Relaxed structures: CuFeCoGe2

The amount of Li in CuFeCoGe2 was varied, by putting it in place of one Cu atom in cells of 40 and 20 atoms. In each cell the atoms and the lattice relaxed.

CuFeCoGe2 (Pmma), relaxed in r2SCAN (our DFT code):
{"group": "Pmma", "cell": {"a": 4.904, "b": 3.875, "c": 6.6}, "sites": [["Co", "2a", 0, 0, 0], ["Cu", "2d", 0, 0.5, 0.5], ["Fe", "2e", 0.25, 0, 0.6565], ["Ge", "2e", 0.25, 0, 0.3018], ["Ge", "2f", 0.25, 0.5, 0.8766]]}

CuFeCoGe2 (Pmma), relaxed in vdW-DF3-opt1 (Quantum ESPRESSO):
{"group": "Pmma", "cell": {"a": 4.904, "b": 3.858, "c": 6.596}, "sites": [["Co", "2a", 0, 0, 0], ["Cu", "2d", 0, 0.5, 0.5], ["Fe", "2e", 0.25, 0, 0.6572], ["Ge", "2e", 0.25, 0, 0.3017], ["Ge", "2f", 0.25, 0.5, 0.8766]]}

CuFeCoGe2 (Pmma), relaxed in r2SCAN+rVV10 (our DFT code):
{"group": "Pmma", "cell": {"a": 4.89, "b": 3.861, "c": 6.584}, "sites": [["Co", "2a", 0, 0, 0], ["Cu", "2d", 0, 0.5, 0.5], ["Fe", "2e", 0.25, 0, 0.6566], ["Ge", "2e", 0.25, 0, 0.3018], ["Ge", "2f", 0.25, 0.5, 0.8766]]}

Li substituting for Cu in CuFeCoGe2 (Pmma), 12.5% Li, relaxed in r2SCAN (our DFT code):
{"group": "C2/m", "cell": {"a": 9.807, "b": 15.51, "c": 8.209, "beta": 126.57}, "sites": [["Co", "4g", 0, 0.1247, 0], ["Co", "4g", 0, 0.3741, 0], ["Co", "8j", 0.2498, 0.1246, 0.9992], ["Cu", "2d", 0, 0.5, 0.5], ["Cu", "4f", 0.25, 0.25, 0.5], ["Cu", "4h", 0, 0.251, 0.5], ["Cu", "4i", 0.2488, 0, 0.5015], ["Fe", "8j", 0.0459, 0.1255, 0.3442], ["Fe", "8j", 0.0467, 0.3753, 0.3431], ["Ge", "4i", 0.0599, 0, 0.872], ["Ge", "4i", 0.0626, 0.5, 0.8763], ["Ge", "8j", 0.0639, 0.2499, 0.8763], ["Ge", "8j", 0.2242, 0.3751, 0.6984], ["Ge", "8j", 0.2246, 0.1265, 0.6977], ["Li", "2c", 0, 0, 0.5]]}

Li substituting for Cu in CuFeCoGe2 (Pmma), 12.5% Li, relaxed in PBEsol (our DFT code):
{"group": "C2/m", "cell": {"a": 9.782, "b": 15.436, "c": 8.19, "beta": 126.54}, "sites": [["Co", "4g", 0, 0.1245, 0], ["Co", "4g", 0, 0.3742, 0], ["Co", "8j", 0.2498, 0.1246, 0.9993], ["Cu", "2d", 0, 0.5, 0.5], ["Cu", "4f", 0.25, 0.25, 0.5], ["Cu", "4h", 0, 0.251, 0.5], ["Cu", "4i", 0.2487, 0, 0.5016], ["Fe", "8j", 0.0455, 0.1257, 0.3435], ["Fe", "8j", 0.0464, 0.3753, 0.3425], ["Ge", "4i", 0.0602, 0, 0.8719], ["Ge", "4i", 0.0628, 0.5, 0.8765], ["Ge", "8j", 0.0637, 0.25, 0.8763], ["Ge", "8j", 0.2243, 0.3753, 0.6983], ["Ge", "8j", 0.2246, 0.1264, 0.6978], ["Li", "2c", 0, 0, 0.5]]}

Li substituting for Cu in CuFeCoGe2 (Pmma), 12.5% Li, relaxed in vdW-DF3-opt1 (Quantum ESPRESSO):
{"group": "C2/m", "cell": {"a": 9.802, "b": 15.442, "c": 8.202, "beta": 126.56}, "sites": [["Co", "4g", 0, 0.1242, 0], ["Co", "4g", 0, 0.374, 0], ["Co", "8j", 0.2498, 0.1246, 0.9994], ["Cu", "2d", 0, 0.5, 0.5], ["Cu", "4f", 0.25, 0.25, 0.5], ["Cu", "4h", 0, 0.2511, 0.5], ["Cu", "4i", 0.2485, 0, 0.5023], ["Fe", "8j", 0.0454, 0.1257, 0.3436], ["Fe", "8j", 0.0465, 0.3753, 0.3425], ["Ge", "4i", 0.0601, 0, 0.8714], ["Ge", "4i", 0.0629, 0.5, 0.877], ["Ge", "8j", 0.064, 0.2499, 0.8767], ["Ge", "8j", 0.2243, 0.3755, 0.6983], ["Ge", "8j", 0.2245, 0.1261, 0.6977], ["Li", "2c", 0, 0, 0.5]]}

Li substituting for Cu in CuFeCoGe2 (Pmma), 12.5% Li, relaxed in r2SCAN+rVV10 (our DFT code):
{"group": "C2/m", "cell": {"a": 9.777, "b": 15.454, "c": 8.186, "beta": 126.54}, "sites": [["Co", "4g", 0, 0.1247, 0], ["Co", "4g", 0, 0.3742, 0], ["Co", "8j", 0.2498, 0.1246, 0.9993], ["Cu", "2d", 0, 0.5, 0.5], ["Cu", "4f", 0.25, 0.25, 0.5], ["Cu", "4h", 0, 0.251, 0.5], ["Cu", "4i", 0.2488, 0, 0.5017], ["Fe", "8j", 0.0458, 0.1255, 0.3442], ["Fe", "8j", 0.0466, 0.3752, 0.343], ["Ge", "4i", 0.0601, 0, 0.8722], ["Ge", "4i", 0.0627, 0.5, 0.8764], ["Ge", "8j", 0.0639, 0.2499, 0.8763], ["Ge", "8j", 0.2243, 0.3752, 0.6983], ["Ge", "8j", 0.2247, 0.1264, 0.6978], ["Li", "2c", 0, 0, 0.5]]}

Li substituting for Cu in CuFeCoGe2 (Pmma), 12.5% Li, relaxed in HSE06 (our DFT code):
{"group": "C2/m", "cell": {"a": 9.786, "b": 15.472, "c": 8.184, "beta": 126.64}, "sites": [["Co", "4g", 0, 0.1254, 0], ["Co", "4g", 0, 0.3745, 0], ["Co", "8j", 0.2498, 0.1244, 0.9992], ["Cu", "2d", 0, 0.5, 0.5], ["Cu", "4f", 0.25, 0.25, 0.5], ["Cu", "4h", 0, 0.2507, 0.5], ["Cu", "4i", 0.2485, 0, 0.5027], ["Fe", "8j", 0.0472, 0.1248, 0.3468], ["Fe", "8j", 0.0478, 0.3752, 0.3449], ["Ge", "4i", 0.0601, 0, 0.8735], ["Ge", "4i", 0.063, 0.5, 0.8767], ["Ge", "8j", 0.0649, 0.25, 0.8775], ["Ge", "8j", 0.2254, 0.3746, 0.7008], ["Ge", "8j", 0.2256, 0.1265, 0.7003], ["Li", "2c", 0, 0, 0.5]]}

Li substituting for Cu in CuFeCoGe2 (Pmma), 25% Li, relaxed in r2SCAN (our DFT code):
{"group": "C2/m", "cell": {"a": 9.799, "b": 7.77, "c": 8.191, "beta": 126.51}, "sites": [["Co", "4e", 0.25, 0.25, 0], ["Co", "4g", 0, 0.2476, 0], ["Cu", "2d", 0, 0.5, 0.5], ["Cu", "4i", 0.247, 0, 0.4986], ["Fe", "8j", 0.046, 0.2523, 0.3441], ["Ge", "4i", 0.0608, 0, 0.8715], ["Ge", "4i", 0.0638, 0.5, 0.8777], ["Ge", "8j", 0.2249, 0.2522, 0.698], ["Li", "2c", 0, 0, 0.5]]}

Li substituting for Cu in CuFeCoGe2 (Pmma), 25% Li, relaxed in PBEsol (our DFT code):
{"group": "C2/m", "cell": {"a": 9.771, "b": 7.732, "c": 8.174, "beta": 126.49}, "sites": [["Co", "4e", 0.25, 0.25, 0], ["Co", "4g", 0, 0.2471, 0], ["Cu", "2d", 0, 0.5, 0.5], ["Cu", "4i", 0.247, 0, 0.4992], ["Fe", "8j", 0.0458, 0.2525, 0.3433], ["Ge", "4i", 0.061, 0, 0.8714], ["Ge", "4i", 0.0635, 0.5, 0.8781], ["Ge", "8j", 0.2248, 0.2524, 0.698], ["Li", "2c", 0, 0, 0.5]]}

Li substituting for Cu in CuFeCoGe2 (Pmma), 25% Li, relaxed in vdW-DF3-opt1 (Quantum ESPRESSO):
{"group": "C2/m", "cell": {"a": 9.79, "b": 7.735, "c": 8.183, "beta": 126.48}, "sites": [["Co", "4e", 0.25, 0.25, 0], ["Co", "4g", 0, 0.2467, 0], ["Cu", "2d", 0, 0.5, 0.5], ["Cu", "4i", 0.2468, 0, 0.4994], ["Fe", "8j", 0.0456, 0.2526, 0.3433], ["Ge", "4i", 0.0611, 0, 0.8714], ["Ge", "4i", 0.0639, 0.5, 0.8786], ["Ge", "8j", 0.2247, 0.2518, 0.6978], ["Li", "2c", 0, 0, 0.5]]}

Li substituting for Cu in CuFeCoGe2 (Pmma), 25% Li, relaxed in r2SCAN+rVV10 (our DFT code):
{"group": "C2/m", "cell": {"a": 9.769, "b": 7.742, "c": 8.168, "beta": 126.48}, "sites": [["Co", "4e", 0.25, 0.25, 0], ["Co", "4g", 0, 0.2476, 0], ["Cu", "2d", 0, 0.5, 0.5], ["Cu", "4i", 0.247, 0, 0.4989], ["Fe", "8j", 0.0459, 0.2522, 0.3441], ["Ge", "4i", 0.0609, 0, 0.8716], ["Ge", "4i", 0.0638, 0.5, 0.8778], ["Ge", "8j", 0.2249, 0.2522, 0.698], ["Li", "2c", 0, 0, 0.5]]}

Li substituting for Cu in CuFeCoGe2 (Pmma), 25% Li, relaxed in HSE06 (our DFT code):
{"group": "C2/m", "cell": {"a": 9.776, "b": 7.752, "c": 8.164, "beta": 126.62}, "sites": [["Co", "4e", 0.25, 0.25, 0], ["Co", "4g", 0, 0.2486, 0], ["Cu", "2d", 0, 0.5, 0.5], ["Cu", "4i", 0.2464, 0, 0.4993], ["Fe", "8j", 0.0474, 0.2517, 0.3467], ["Ge", "4i", 0.0608, 0, 0.8722], ["Ge", "4i", 0.0651, 0.5, 0.8786], ["Ge", "8j", 0.2258, 0.2512, 0.7004], ["Li", "2c", 0, 0, 0.5]]}
